Relaxed structures: Pbcn Mo2C(010) on P63mc GaN(10-10)

2 cells of Mo2C(010) on 3 of GaN(10-10), with [001] along [0001]; the film is strained by +1.1% and −0.5% in the plane and −0.3% along its normal. The learned potential PET-MAD placed the film on the substrate, for up to three pairs of terminations. DFT then relaxed up to 6 Å on each side of the interface, with the rest of the substrate held and the rest of the film rigid, and the same atoms of each slab alone.

The strained slab of Pbcn Mo2C(010) alone (16 C and 32 Mo atoms), relaxed in r2SCAN+rVV10:
48
Lattice="0 5.1828 0 -9.5471 0 0 0 0 24" pbc="T T F"
C -7.487 2.828 6.668
C -2.714 2.828 6.668
Mo -6.562 1.088 6.835
Mo -1.788 1.088 6.835
Mo -8.413 4.566 6.834
Mo -3.639 4.566 6.834
C -5.101 0.235 8.122
C -0.327 0.235 8.122
Mo -8.631 1.923 8.303
Mo -3.858 1.923 8.303
Mo -6.343 3.731 8.304
Mo -1.569 3.731 8.304
Mo -6.325 1.128 9.695
Mo -1.551 1.128 9.695
C -5.1 2.827 9.745
C -0.327 2.827 9.745
Mo -8.649 4.526 9.695
Mo -3.876 4.526 9.695
C -7.487 0.236 11.252
C -2.713 0.236 11.252
Mo -8.694 1.947 11.25
Mo -3.921 1.947 11.25
Mo -6.28 3.707 11.251
Mo -1.507 3.707 11.251
Mo -6.271 1.123 12.737
Mo -1.498 1.123 12.737
C -7.487 2.827 12.741
C -2.713 2.827 12.741
Mo -8.704 4.531 12.735
Mo -3.93 4.531 12.735
C -5.102 0.234 14.243
C -0.328 0.234 14.243
Mo -8.666 1.94 14.272
Mo -3.892 1.94 14.272
Mo -6.312 3.713 14.275
Mo -1.538 3.713 14.275
Mo -6.323 1.121 15.716
Mo -1.55 1.121 15.716
Mo -8.647 4.525 15.708
Mo -3.873 4.525 15.708
C -5.101 2.825 15.793
C -0.328 2.825 15.793
Mo -8.467 1.949 17.088
Mo -3.693 1.949 17.088
Mo -6.515 3.697 17.087
Mo -1.741 3.697 17.087
C -7.491 0.232 17.296
C -2.717 0.232 17.296

The interface (16 C, 42 Ga, 32 Mo and 42 N atoms), relaxed in r2SCAN+rVV10:
132
Lattice="0 5.1828 0 -9.5471 0 0 0 0 43.2" pbc="T T F"
N -6.364 3.224 6.666
N -3.182 3.224 6.666
N 0.001 3.224 6.666
Ga -6.366 5.015 6.93
Ga -3.183 5.015 6.93
Ga -0.001 5.015 6.93
N -7.957 0.658 7.545
N -4.774 0.658 7.545
N -1.592 0.658 7.545
Ga -7.954 2.605 7.471
Ga -4.772 2.605 7.471
Ga -1.59 2.605 7.471
N -7.955 3.223 9.391
N -4.773 3.223 9.391
N -1.59 3.223 9.391
Ga -7.957 5.163 9.445
Ga -4.774 5.163 9.445
Ga -1.592 5.163 9.445
N -6.367 0.646 10.309
N -3.184 0.646 10.309
N -0.002 0.646 10.309
Ga -9.546 2.606 10.299
Ga -6.364 2.606 10.299
Ga -3.181 2.606 10.299
Ga -6.365 0 12.148
Ga -3.182 0 12.148
Ga 0 0 12.148
N -6.365 3.23 12.148
N -3.182 3.23 12.148
N 0 3.23 12.148
N -7.956 0.639 13.066
N -4.774 0.639 13.066
N -1.591 0.639 13.066
Ga -7.956 2.591 13.066
Ga -4.774 2.591 13.066
Ga -1.591 2.591 13.066
Ga -7.956 0 14.904
Ga -4.774 0 14.904
Ga -1.591 0 14.904
N -7.956 3.23 14.904
N -4.774 3.23 14.904
N -1.591 3.23 14.904
N -6.365 0.639 15.822
N -3.182 0.639 15.822
N 0 0.639 15.822
Ga -6.365 2.591 15.822
Ga -3.182 2.591 15.822
Ga 0 2.591 15.822
Ga -6.365 0 17.66
Ga -3.182 0 17.66
Ga 0 0 17.66
N -6.365 3.23 17.66
N -3.182 3.23 17.66
N 0 3.23 17.66
N -7.956 0.639 18.578
N -4.774 0.639 18.578
N -1.591 0.639 18.578
Ga -7.956 2.591 18.578
Ga -4.774 2.591 18.578
Ga -1.591 2.591 18.578
Ga -7.978 0.001 20.423
Ga -4.78 0.013 20.423
Ga -1.59 0.004 20.419
N -7.969 3.232 20.411
N -4.792 3.243 20.41
N -1.589 3.242 20.383
N -6.383 0.649 21.334
N -3.175 0.662 21.347
Ga -6.384 2.599 21.323
Ga -3.174 2.607 21.269
Ga -0.022 2.584 21.311
N -0.018 0.633 21.375
N -0.041 3.21 23.114
N -3.155 3.299 23.058
Ga -6.384 0.027 23.181
Ga -3.194 0.077 23.207
N -6.403 3.256 23.181
Ga -0.026 5.14 23.231
Ga -4.726 2.688 23.942
N -4.816 0.735 24.053
Ga -8.013 2.537 24.066
N -7.97 0.571 24.171
Ga -1.647 2.705 24.153
N -1.595 0.61 24.308
C -8.662 3.017 25.93
C -3.96 3.041 25.89
Mo -0.404 1.415 26.108
Mo -2.616 4.59 26.075
Mo -7.504 4.698 26.096
Mo -5.124 1.336 26.155
C -8.667 0.439 27.427
C -3.877 0.407 27.412
Mo -7.389 2.149 27.431
Mo -2.654 2.144 27.413
Mo -5.157 3.891 27.427
Mo -0.379 3.883 27.415
Mo -5.03 1.293 29.034
Mo -0.293 1.285 28.984
C -6.283 3.019 28.98
C -1.518 3.012 28.963
Mo -7.534 4.742 29.015
Mo -2.738 4.742 28.987
Mo -7.506 2.136 30.448
Mo -2.733 2.135 30.44
Mo -5.061 3.899 30.449
Mo -0.291 3.895 30.437
C -6.29 0.425 30.46
C -1.514 0.422 30.454
Mo -5.119 1.309 31.988
Mo -0.346 1.309 31.988
C -8.673 3.017 31.985
C -3.9 3.017 31.985
Mo -7.451 4.724 31.987
Mo -2.678 4.724 31.987
C -8.673 0.424 33.437
C -3.9 0.424 33.437
Mo -7.448 2.145 33.448
Mo -2.675 2.145 33.448
Mo -5.125 3.885 33.447
Mo -0.351 3.885 33.447
Mo -5.01 1.312 35.016
Mo -0.237 1.312 35.016
C -6.288 3.014 35.037
C -1.514 3.014 35.037
Mo -7.566 4.718 35.018
Mo -2.792 4.718 35.018
Mo -7.552 1.96 36.222
Mo -2.779 1.96 36.222
Mo -5.024 4.067 36.224
Mo -0.251 4.067 36.224
C -6.283 0.425 36.556
C -1.509 0.425 36.556

The strained slab of Pbcn Mo2C(010) alone (16 C and 32 Mo atoms), relaxed in r2SCAN+rVV10:
48
Lattice="0 5.1828 0 -9.5471 0 0 0 0 24" pbc="T T F"
C -8.711 3.026 6.703
C -3.938 3.026 6.702
Mo -5.214 1.477 6.992
Mo -0.441 1.477 6.992
Mo -7.434 4.575 6.991
Mo -2.66 4.575 6.991
C -8.711 0.435 8.172
C -3.937 0.435 8.172
Mo -7.425 2.131 8.176
Mo -2.652 2.131 8.177
Mo -5.223 3.922 8.177
Mo -0.449 3.921 8.177
C -6.324 3.026 9.741
C -1.551 3.026 9.741
Mo -5.065 1.29 9.784
Mo -0.291 1.29 9.784
Mo -7.583 4.762 9.784
Mo -2.81 4.762 9.784
C -6.324 0.435 11.227
C -1.55 0.435 11.227
Mo -7.536 2.159 11.241
Mo -2.762 2.159 11.241
Mo -5.112 3.893 11.24
Mo -0.338 3.893 11.24
Mo -5.157 1.318 12.772
Mo -0.384 1.318 12.772
C -8.711 3.026 12.769
C -3.938 3.026 12.769
Mo -7.489 4.734 12.771
Mo -2.716 4.734 12.771
C -8.711 0.433 14.222
C -3.938 0.433 14.222
Mo -7.486 2.154 14.232
Mo -2.713 2.154 14.232
Mo -5.163 3.894 14.231
Mo -0.39 3.894 14.231
Mo -5.048 1.321 15.8
Mo -0.275 1.321 15.8
C -6.326 3.023 15.821
C -1.552 3.023 15.821
Mo -7.604 4.727 15.802
Mo -2.83 4.727 15.802
Mo -7.59 1.969 17.006
Mo -2.817 1.969 17.006
Mo -5.063 4.076 17.008
Mo -0.289 4.076 17.008
C -6.321 0.434 17.34
C -1.547 0.434 17.34
